Relaxed structures: I-42d MgSiAs2(001) on Fm-3m SrO(100)

2 cells of MgSiAs2(001) on 5 of SrO(100), with [110] along [01-3]; the film is strained by −2.4% and −2.4% in the plane and +3.3% along its normal. The learned potential PET-MAD placed the film on the substrate, for up to three pairs of terminations. DFT then relaxed up to 6 Å on each side of the interface, with the rest of the substrate held and the rest of the film rigid, and the same atoms of each slab alone.

The interface (36 As, 18 Mg, 35 O, 18 Si and 35 Sr atoms), relaxed in r2SCAN+rVV10:
142
Lattice="3.6408 7.2816 0 -7.2816 3.6408 0 0 0 57.6" pbc="T T F"
Sr 0 0 7.178
O -1.821 1.816 7.249
Sr -3.641 3.641 7.178
Sr 0 3.641 7.178
O -5.462 5.457 7.249
O -1.822 5.457 7.249
O 1.819 5.457 7.249
Sr -3.641 7.282 7.178
Sr 0 7.282 7.178
O -1.822 9.098 7.249
O -0.001 0.001 9.729
Sr -1.82 1.822 9.728
O -3.642 3.642 9.729
O -0.001 3.642 9.729
Sr -5.461 5.463 9.728
Sr -1.82 5.463 9.728
Sr 1.821 5.463 9.728
O -3.642 7.283 9.729
O -0.001 7.283 9.729
Sr -1.82 9.104 9.728
Sr 0 0 12.31
O -1.82 1.82 12.31
Sr -3.641 3.641 12.31
Sr 0 3.641 12.31
O -5.461 5.461 12.31
O -1.82 5.461 12.31
O 1.82 5.461 12.31
Sr -3.641 7.282 12.31
Sr 0 7.282 12.31
O -1.82 9.102 12.31
O 0 0 14.884
Sr -1.82 1.82 14.884
O -3.641 3.641 14.884
O 0 3.641 14.884
Sr -5.461 5.461 14.884
Sr -1.82 5.461 14.884
Sr 1.82 5.461 14.884
O -3.641 7.282 14.884
O 0 7.282 14.884
Sr -1.82 9.102 14.884
Sr 0 0 17.458
O -1.82 1.82 17.458
Sr -3.641 3.641 17.458
Sr 0 3.641 17.458
O -5.461 5.461 17.458
O -1.82 5.461 17.458
O 1.82 5.461 17.458
Sr -3.641 7.282 17.458
Sr 0 7.282 17.458
O -1.82 9.102 17.458
O -0.001 0 20.023
Sr -1.822 1.833 20.006
Sr -5.451 5.462 20.011
Sr -1.823 5.468 20.037
Sr 1.81 5.462 20.023
Sr -1.82 9.101 20.031
O -3.632 3.662 20.062
O -0.017 3.658 20.056
O -3.621 7.284 20.073
O -0.017 7.269 20.06
O -1.844 1.853 22.434
O -5.425 5.486 22.436
O 1.808 5.456 22.485
O -1.818 9.118 22.509
Sr 0.046 3.531 22.604
Sr -3.707 3.619 22.63
O -1.866 5.465 22.631
Sr 3.631 7.267 22.557
Sr -3.7 7.364 22.639
Sr 0.098 7.367 22.614
As -1.572 5.602 24.585
As 0.501 1.297 25.355
Mg -0.081 4.379 26.358
Mg -5.595 2.935 26.488
Si -2.482 5.882 26.719
Si -1.048 0.855 26.9
As 1.407 6.27 27.692
As -2.663 8.057 27.719
As -4.062 4.517 27.856
As -0.865 2.719 28.189
Mg -0.616 7.219 29.095
Si -4.275 9.008 29.219
Mg -6.015 5.405 29.277
Si -2.595 3.598 29.436
As -3.339 10.68 30.618
As -3.509 1.879 30.695
As -1.518 5.291 30.658
As -5.265 7.427 30.664
Mg -1.6 0.847 32.041
Si -5.239 2.666 32.042
Si 0.222 4.487 32.042
Mg -3.42 6.308 32.041
As -0.499 2.726 33.418
As -4.516 4.425 33.419
As 0.946 6.245 33.419
As -2.32 8.187 33.418
Mg -2.508 3.575 34.795
Si -6.149 5.396 34.8
Si -0.688 7.217 34.8
Mg -4.329 9.036 34.795
As -7.122 3.762 36.175
As -1.661 5.582 36.175
As -5.179 7.031 36.176
As 0.282 8.851 36.176
Si -1.599 0.846 37.554
Mg -5.24 2.667 37.553
Mg 0.221 4.487 37.553
Si -3.419 6.307 37.554
As -0.875 2.604 38.931
As -4.14 4.547 38.93
As 1.321 6.367 38.93
As -2.695 8.066 38.931
Si -2.508 3.576 40.312
Mg -6.149 5.395 40.307
Mg -0.688 7.216 40.307
Si -4.328 9.037 40.312
As -3.481 1.941 41.687
As -1.538 5.21 41.688
As -5.301 7.403 41.687
As -3.359 10.672 41.688
Mg -1.6 0.847 43.065
Si -5.239 2.666 43.066
Si 0.222 4.487 43.066
Mg -3.42 6.308 43.065
As -4.504 4.434 44.412
As 0.957 6.254 44.412
As -0.546 2.743 44.468
As -2.367 8.204 44.468
Si -6.141 5.385 45.768
Si -0.68 7.206 45.768
Mg -2.536 3.666 45.892
Mg -4.357 9.127 45.892
As -5.221 7.034 47.169
As 0.24 8.855 47.169
As -7.019 3.806 47.31
As -1.558 5.627 47.31
Si -1.438 1.395 48.375
Si -3.258 6.856 48.375
Mg 0.138 4.114 48.748
Mg -1.683 9.575 48.748
As -1.538 2.725 50.11
As -3.359 8.186 50.11

The strained slab of I-42d MgSiAs2(001) alone (36 As, 18 Mg and 18 Si atoms), relaxed in r2SCAN+rVV10:
72
Lattice="3.6408 7.2816 0 -7.2816 3.6408 0 0 0 38.4" pbc="T T F"
As -0.01 1.166 6.671
As -1.362 6.134 6.715
Mg -0.483 3.777 7.356
Mg -5.741 3.224 8.066
Si -2.789 6.305 8.35
Si -1.223 0.876 8.53
As 1.331 6.247 9.274
As -4.083 4.705 9.485
As -2.616 8.345 9.479
As -0.908 2.823 9.72
Mg -0.548 7.347 10.735
Mg -6.055 5.62 10.919
Si -4.334 9.224 10.887
Si -2.575 3.751 11.046
As -3.511 2.052 12.318
As -6.984 3.597 12.263
As -1.528 5.452 12.283
As -5.266 7.607 12.32
Mg -1.603 1.019 13.677
Si -5.243 2.839 13.678
Si 0.218 4.659 13.678
Mg -3.423 6.48 13.677
As -0.503 2.899 15.054
As -4.519 4.597 15.055
As 0.942 6.418 15.055
As -2.323 8.36 15.054
Mg -2.512 3.747 16.431
Si -6.152 5.569 16.436
Si -0.691 7.389 16.436
Mg -4.332 9.208 16.431
As -3.362 1.742 17.812
As -7.125 3.934 17.811
As -1.664 5.755 17.811
As -5.182 7.203 17.812
Si -1.602 1.018 19.19
Mg -5.244 2.84 19.189
Mg 0.217 4.66 19.189
Si -3.422 6.48 19.19
As -0.878 2.777 20.567
As -4.144 4.719 20.566
As 1.318 6.54 20.566
As -2.698 8.238 20.567
Si -2.511 3.748 21.948
Mg -6.152 5.568 21.943
Mg -0.691 7.388 21.943
Si -4.332 9.21 21.948
As -3.484 2.114 23.323
As -7.003 3.563 23.324
As -1.542 5.383 23.324
As -5.305 7.575 23.323
Mg -1.603 1.019 24.701
Si -5.243 2.839 24.702
Si 0.218 4.659 24.702
Mg -3.423 6.48 24.701
As -4.508 4.606 26.048
As 0.954 6.427 26.048
As -0.55 2.915 26.104
As -2.37 8.376 26.104
Si -6.145 5.558 27.404
Si -0.683 7.378 27.404
Mg -2.539 3.838 27.528
Mg -4.36 9.3 27.528
As -3.404 1.746 28.805
As -5.224 7.207 28.805
As -7.023 3.979 28.946
As -1.562 5.799 28.946
Si -1.441 1.568 30.011
Si -3.262 7.029 30.011
Mg 0.134 4.286 30.383
Mg -1.686 9.747 30.383
As -1.541 2.897 31.746
As -3.362 8.358 31.746
